Relaxed point defects in Pt5SiSc (P4/mmm)

Each is one defect in a periodic cell, named by the atoms that it adds and removes. Nearby atoms may have rearranged, and its site needn't be the most stable one. Unless it was free, the lattice is the bulk crystal's, which may come from another functional.

One Sc vacancy (Pt40Sc7Si8), relaxed in r2SCAN:
55
Lattice="0 -7.8966 7.0258 -7.8966 0 7.0258 -15.7933 -15.7933 14.0517" pbc="T T T"
Pt -1.974 -3.951 4.974
Pt -3.951 -1.974 4.974
Pt -7.896 -7.896 7.026
Pt -3.949 -7.896 7.026
Sc -5.922 -5.922 7.026
Pt -7.896 -3.949 7.026
Pt -3.949 -3.949 7.026
Pt -7.894 -9.871 9.078
Pt -3.951 -9.871 9.078
Pt -9.871 -7.894 9.078
Pt -5.922 -7.897 9.082
Pt -7.897 -5.922 9.082
Pt -9.871 -3.951 9.078
Si -11.849 -11.849 10.552
Si -7.892 -7.892 10.552
Pt -9.871 -11.848 12
Pt -5.922 -11.845 11.996
Pt -11.848 -9.871 12
Pt -7.894 -9.871 12
Pt -9.871 -7.894 12
Pt -5.922 -7.874 12.009
Pt -11.845 -5.922 11.996
Pt -7.874 -5.922 12.009
Pt -15.747 -15.747 14.052
Pt -11.891 -15.747 14.052
Sc -9.893 -13.819 14.052
Pt -15.747 -11.891 14.052
Pt -11.891 -11.891 14.052
Sc -13.819 -9.893 14.052
Sc -9.871 -9.871 14.052
Pt -15.79 -17.767 16.104
Pt -11.848 -17.767 16.104
Pt -17.767 -15.79 16.104
Pt -13.819 -15.771 16.095
Pt -15.771 -13.819 16.095
Pt -11.868 -13.819 16.095
Pt -13.819 -11.868 16.095
Pt -17.767 -11.848 16.104
Si -15.789 -19.746 17.577
Si -19.746 -15.789 17.577
Si -15.789 -15.789 17.552
Si -11.849 -15.789 17.552
Si -15.789 -11.849 17.552
Si -11.849 -11.849 17.552
Pt -13.819 -19.764 19.034
Pt -15.79 -17.768 19.025
Pt -17.768 -15.79 19.025
Pt -13.819 -15.793 19.022
Pt -19.764 -13.819 19.034
Pt -15.793 -13.819 19.022
Sc -17.745 -21.716 21.077
Sc -17.767 -17.767 21.077
Sc -21.716 -17.745 21.077
Pt -19.742 -21.716 23.133
Pt -21.716 -19.742 23.133

One Pt vacancy (Pt39Sc8Si8), relaxed in r2SCAN:
55
Lattice="0 -7.8966 7.0258 -7.8966 0 7.0258 -15.7933 -15.7933 14.0517" pbc="T T T"
Si -3.948 -3.948 3.513
Si 0 -3.948 3.513
Si -3.948 0 3.513
Pt -1.971 -3.957 4.977
Pt -3.957 -1.971 4.977
Pt -7.897 -7.897 7.026
Pt -3.919 -7.897 7.026
Sc -1.931 -5.966 7.026
Sc -5.918 -5.918 7.026
Pt -7.897 -3.919 7.026
Pt -3.948 -3.948 7.026
Sc -5.966 -1.931 7.026
Pt -7.897 -9.871 9.065
Pt -3.939 -9.867 9.075
Pt -9.871 -7.897 9.065
Pt -5.922 -7.897 9.065
Pt -7.897 -5.922 9.065
Pt -9.867 -3.939 9.075
Si -11.845 -11.845 10.539
Si -7.897 -11.845 10.539
Si -11.845 -7.897 10.539
Si -7.897 -7.897 10.545
Pt -9.867 -11.836 12.002
Pt -5.926 -11.836 12.002
Pt -11.836 -9.867 12.002
Pt -7.897 -9.859 12
Pt -9.859 -7.897 12
Pt -5.935 -7.897 12
Pt -11.836 -5.926 12.002
Pt -7.897 -5.935 12
Pt -11.875 -15.793 14.052
Sc -13.862 -13.862 14.052
Sc -9.876 -13.814 14.052
Pt -15.793 -11.875 14.052
Pt -11.845 -11.845 14.052
Sc -13.814 -9.876 14.052
Sc -9.828 -9.828 14.052
Pt -15.793 -17.755 16.103
Pt -11.854 -17.764 16.101
Pt -17.755 -15.793 16.103
Pt -13.831 -15.793 16.103
Pt -15.793 -13.831 16.103
Pt -11.854 -13.822 16.101
Pt -17.764 -11.854 16.101
Pt -13.822 -11.854 16.101
Si -15.793 -15.793 17.558
Pt -13.822 -19.75 19.028
Pt -15.793 -17.767 19.038
Pt -17.767 -15.793 19.038
Pt -13.819 -15.793 19.038
Pt -19.75 -13.822 19.028
Pt -15.793 -13.819 19.038
Sc -17.772 -17.772 21.077
Pt -19.733 -21.719 23.127
Pt -21.719 -19.733 23.127

One Si vacancy (Pt40Sc8Si7), relaxed in r2SCAN:
55
Lattice="0 -7.8966 7.0258 -7.8966 0 7.0258 -15.7933 -15.7933 14.0517" pbc="T T T"
Si -3.948 -3.948 3.513
Pt -1.972 -3.948 4.971
Pt -3.948 -1.972 4.971
Pt -3.948 -7.897 7.026
Sc -5.931 -5.931 7
Pt -7.897 -3.948 7.026
Pt -3.948 -3.948 7.026
Pt -7.897 -9.876 9.082
Pt -3.948 -9.868 9.081
Pt -9.876 -7.897 9.082
Pt -5.917 -7.897 9.082
Pt -7.897 -5.917 9.082
Pt -9.868 -3.948 9.081
Si -11.845 -11.845 10.539
Si -7.897 -7.897 10.539
Pt -9.868 -11.846 11.996
Pt -5.925 -11.846 11.996
Pt -11.846 -9.868 11.996
Pt -7.897 -9.876 11.996
Pt -9.876 -7.897 11.996
Pt -5.917 -7.897 11.996
Pt -11.846 -5.925 11.996
Pt -7.897 -5.917 11.996
Sc -9.863 -13.827 14.025
Sc -13.827 -9.863 14.025
Pt -15.793 -15.793 14.063
Pt -11.845 -15.793 14.052
Sc -13.827 -13.827 14.078
Pt -15.793 -11.845 14.052
Pt -11.845 -11.845 14.052
Sc -9.863 -9.863 14.078
Pt -11.846 -17.765 16.107
Pt -15.793 -17.72 16.132
Pt -17.72 -15.793 16.132
Pt -13.867 -15.793 16.132
Pt -15.793 -13.867 16.132
Pt -11.846 -13.822 16.107
Pt -17.765 -11.846 16.107
Pt -13.822 -11.846 16.107
Si -15.793 -19.695 17.565
Si -19.695 -15.793 17.565
Si -11.891 -15.793 17.565
Si -15.793 -11.891 17.565
Pt -13.822 -19.741 19.022
Pt -15.793 -17.72 18.997
Pt -17.72 -15.793 18.997
Pt -13.867 -15.793 18.997
Pt -15.793 -13.867 18.997
Pt -19.741 -13.822 19.022
Sc -17.759 -21.724 21.104
Sc -21.724 -17.759 21.104
Sc -17.759 -17.759 21.051
Pt -15.793 -15.793 21.067
Pt -19.741 -21.718 23.133
Pt -21.718 -19.741 23.133
